Relaxed structures from a DFT study of the gas-phase abstraction Al(CH3CH(CH3)O)(CH3)2 + CH3 → Al(CH3CH(CH2)O)(CH3)2 + CH4

They can include metastable forms and fragments. Learned potentials proposed many of the starting structures.

A free molecule (1 Al, 5 C, 12 H and 1 O atoms, doublet), relaxed in ωB97X-D3(BJ):
19
pbc="F F F"
Al -1.035 -0.574 0.297
C 0.746 1.762 -1.223
H -0.221 2.131 -1.577
H 1.603 1.801 -1.902
C 0.923 1.469 0.234
H 1.037 2.439 0.766
C 2.177 0.639 0.516
H 2.123 -0.332 -0.002
H 3.082 1.163 0.171
H 2.271 0.457 1.597
O -0.231 0.853 0.779
C -2.688 -0.97 1.242
H -2.84 -0.314 2.113
H -2.714 -2.017 1.591
H -3.559 -0.845 0.575
C -0.289 -1.728 -1.087
H 0.387 -2.479 -0.639
H -1.073 -2.289 -1.623
H 0.3 -1.165 -1.829

The reactants' complex (1 Al, 6 C, 16 H and 1 O atoms, doublet), relaxed in ωB97X-D3(BJ):
24
pbc="F F F"
Al 0.457 0.936 -0.638
C 1.011 1.447 -2.441
H 1.199 0.568 -3.079
H 0.218 2.039 -2.932
H 1.921 2.07 -2.439
C 0.413 2.184 0.873
H 0.362 1.675 1.85
H 1.291 2.852 0.888
H -0.479 2.832 0.803
C -2.472 -0.55 0.799
H -2.469 0.547 0.9
H -3.073 -0.814 -0.086
H -2.955 -0.978 1.692
C -1.047 -1.075 0.633
H -0.47 -0.779 1.534
C -1.006 -2.596 0.521
H 0.032 -2.944 0.403
H -1.436 -3.075 1.416
H -1.577 -2.923 -0.363
O -0.456 -0.513 -0.521
C 2.555 -0.183 0.022
H 2.217 -0.522 1.005
H 3.197 0.701 -0.037
H 2.564 -0.9 -0.803
